Relaxed structures: Pm-3m LaZn(110) on I-42d AgInTe2(110)

6 cells of LaZn(110) on 2 of AgInTe2(110), with [1-12] along [1-10]; the film is strained by +0.4% and −1.9% in the plane and +0.9% along its normal. The learned potential PET-MAD placed the film on the substrate, for up to three pairs of terminations. DFT then relaxed up to 6 Å on each side of the interface, with the rest of the substrate held and the rest of the film rigid, and the same atoms of each slab alone.

The interface (20 Ag, 20 In, 30 La, 40 Te and 30 Zn atoms), relaxed in r2SCAN+rVV10:
140
Lattice="5.3875 7.4418 0 -10.2796 7.4418 0 0 0 48" pbc="T T F"
Te -1.247 6.55 6.965
Te -3.693 13.991 6.965
Te -6.416 10.289 7.466
Te 1.418 10.289 7.466
In -1.621 4.16 8.164
Ag -6.917 7.601 8.217
Ag 0.917 7.601 8.217
In -4.067 11.602 8.164
Ag -2.165 7.15 9.487
Ag -4.611 14.591 9.487
Te 0.016 2.611 9.795
In 2.587 3.719 9.788
Te -4.969 6.512 9.798
Te 2.864 6.512 9.798
Te -2.43 10.053 9.795
In 0.141 11.161 9.788
Ag -1.223 3.721 12.04
Te -1.173 6.496 12.02
In -6.363 7.442 12.04
In 1.471 7.442 12.04
Ag -3.669 11.163 12.04
Te -3.619 13.938 12.02
Te -3.843 2.807 12.06
Te -6.289 10.248 12.06
In 0 0 14.337
Te 0.073 2.807 14.317
Ag -5.14 3.721 14.337
Ag 2.694 3.721 14.337
In -2.446 7.442 14.337
Te -2.373 10.248 14.317
Te -5.089 6.496 14.357
Te 2.744 6.496 14.357
In -1.223 3.721 16.634
Ag -6.363 7.442 16.634
Ag 1.471 7.442 16.634
Te -6.312 10.217 16.614
Te 1.521 10.217 16.614
In -3.669 11.163 16.634
Te -8.983 6.527 16.653
Te -1.15 6.528 16.653
Ag 0 0 18.931
In -5.14 3.721 18.931
In 2.694 3.721 18.931
Te -5.066 6.527 18.911
Te 2.767 6.527 18.911
Ag -2.446 7.442 18.931
Te 0.05 2.775 18.95
Te -2.396 10.217 18.95
Te -3.843 2.807 21.247
Ag -1.223 3.721 21.227
Te -1.173 6.496 21.208
In -6.363 7.442 21.227
In 1.471 7.442 21.227
Te -6.289 10.248 21.247
Ag -3.669 11.163 21.227
Te -3.619 13.938 21.208
In 0 0 23.524
Te 0.073 2.807 23.505
Ag -5.14 3.721 23.524
Ag 2.694 3.721 23.524
Te -5.089 6.496 23.544
Te 2.744 6.496 23.544
In -2.446 7.442 23.524
Te -2.373 10.248 23.505
In -1.457 3.556 25.634
Ag 1.361 7.621 25.644
Ag -6.391 7.486 25.706
Te -1.193 6.41 25.822
In -3.763 11.07 25.878
Te -3.674 13.969 25.939
Te -6.489 10.295 25.957
Te 1.269 10.34 25.96
Te -1.911 10.386 27.944
Te 2.341 6.442 28.043
Te -0.322 2.811 28.19
Te -5.161 6.824 28.29
Ag -1.849 7.441 28.337
La -7.937 8.498 28.361
La -3.069 4.469 28.57
In -6.277 11.625 28.837
Ag -3.815 12.751 28.922
In 0.369 8.641 29.796
La -4.008 9.281 30.116
La 3.791 8.018 30.301
La 0.72 5.008 30.375
La -6.442 4.712 30.583
Zn -8.818 6.812 30.934
Zn -1.638 7.091 30.898
Zn -7.024 10.288 30.94
Zn -3.585 2.996 31.098
Zn 1.026 1.849 31.217
Zn -6.57 7.849 31.235
La -5.174 12.303 32.791
Zn -0.969 5.594 33.042
Zn -4.479 4.116 33.136
Zn -5.883 9.319 33.146
Zn -2.758 10.216 33.068
Zn 2.658 6.876 33.177
La -3.687 7.097 33.193
Zn -9.718 7.806 33.188
La -0.045 8.541 33.181
La -1.684 2.533 33.332
La 1.728 3.844 33.456
La -7.115 5.797 33.46
Zn -0.128 2.974 35.929
La -2.698 4.834 35.929
La 0.811 6.075 35.929
Zn -5.268 6.695 35.929
La 4.32 7.315 35.929
Zn -1.759 7.935 35.929
La -7.838 8.555 35.929
Zn 1.75 9.175 35.929
La -4.329 9.796 35.929
La -0.819 11.036 35.929
Zn -6.898 11.656 35.929
Zn -3.389 12.896 35.929
La -1.891 2.35 38.486
La 1.618 3.591 38.486
La -7.031 6.071 38.486
La -3.522 7.311 38.486
La -0.013 8.552 38.486
La -5.153 12.273 38.486
Zn -4.453 4.219 38.707
Zn -0.944 5.46 38.707
Zn 2.565 6.7 38.707
Zn -9.593 7.94 38.707
Zn -6.084 9.181 38.707
Zn -2.575 10.421 38.707
Zn -0.125 2.974 41.035
Zn -5.265 6.695 41.035
Zn -1.755 7.935 41.035
Zn 1.754 9.176 41.035
Zn -6.895 11.656 41.035
Zn -3.386 12.896 41.035
La -2.692 4.837 41.23
La 0.817 6.077 41.23
La 4.326 7.318 41.23
La -7.832 8.558 41.23
La -4.323 9.798 41.23
La -0.814 11.039 41.23

The strained slab of Pm-3m LaZn(110) alone (30 La and 30 Zn atoms), relaxed in r2SCAN+rVV10:
60
Lattice="5.3875 7.4418 0 -10.2796 7.4418 0 0 0 24" pbc="T T F"
La -2.643 4.584 6.702
La 0.866 5.824 6.702
La 4.375 7.065 6.702
La -7.783 8.305 6.702
La -4.274 9.545 6.702
La -0.764 10.785 6.702
Zn -0.073 2.723 6.891
Zn -5.212 6.444 6.891
Zn -1.703 7.684 6.891
Zn 1.806 8.924 6.891
Zn -6.843 11.405 6.891
Zn -3.334 12.645 6.891
Zn -4.404 3.983 9.222
Zn -0.894 5.224 9.222
Zn 2.615 6.464 9.222
Zn -9.543 7.704 9.222
Zn -6.034 8.944 9.222
Zn -2.525 10.185 9.222
La -1.836 2.118 9.431
La 1.673 3.358 9.431
La -6.976 5.839 9.431
La -3.467 7.079 9.431
La 0.042 8.319 9.431
La -5.098 12.04 9.431
Zn -0.079 2.74 11.988
La -2.649 4.6 11.988
La 0.86 5.84 11.988
Zn -5.219 6.46 11.988
La 4.369 7.081 11.988
Zn -1.71 7.701 11.988
La -7.789 8.321 11.988
Zn 1.799 8.941 11.988
La -4.28 9.561 11.988
La -0.771 10.802 11.988
Zn -6.85 11.422 11.988
Zn -3.341 12.662 11.988
La -1.843 2.116 14.546
La 1.666 3.356 14.546
La -6.982 5.837 14.546
La -3.473 7.077 14.546
La 0.036 8.317 14.546
La -5.104 12.038 14.546
Zn -4.404 3.985 14.767
Zn -0.895 5.225 14.767
Zn 2.614 6.466 14.767
Zn -9.544 7.706 14.767
Zn -6.035 8.946 14.767
Zn -2.526 10.187 14.767
Zn -0.076 2.74 17.095
Zn -5.216 6.461 17.095
Zn -1.707 7.701 17.095
Zn 1.802 8.941 17.095
Zn -6.847 11.422 17.095
Zn -3.337 12.662 17.095
La -2.643 4.603 17.289
La 0.866 5.843 17.289
La 4.375 7.083 17.289
La -7.783 8.323 17.289
La -4.274 9.564 17.289
La -0.765 10.804 17.289
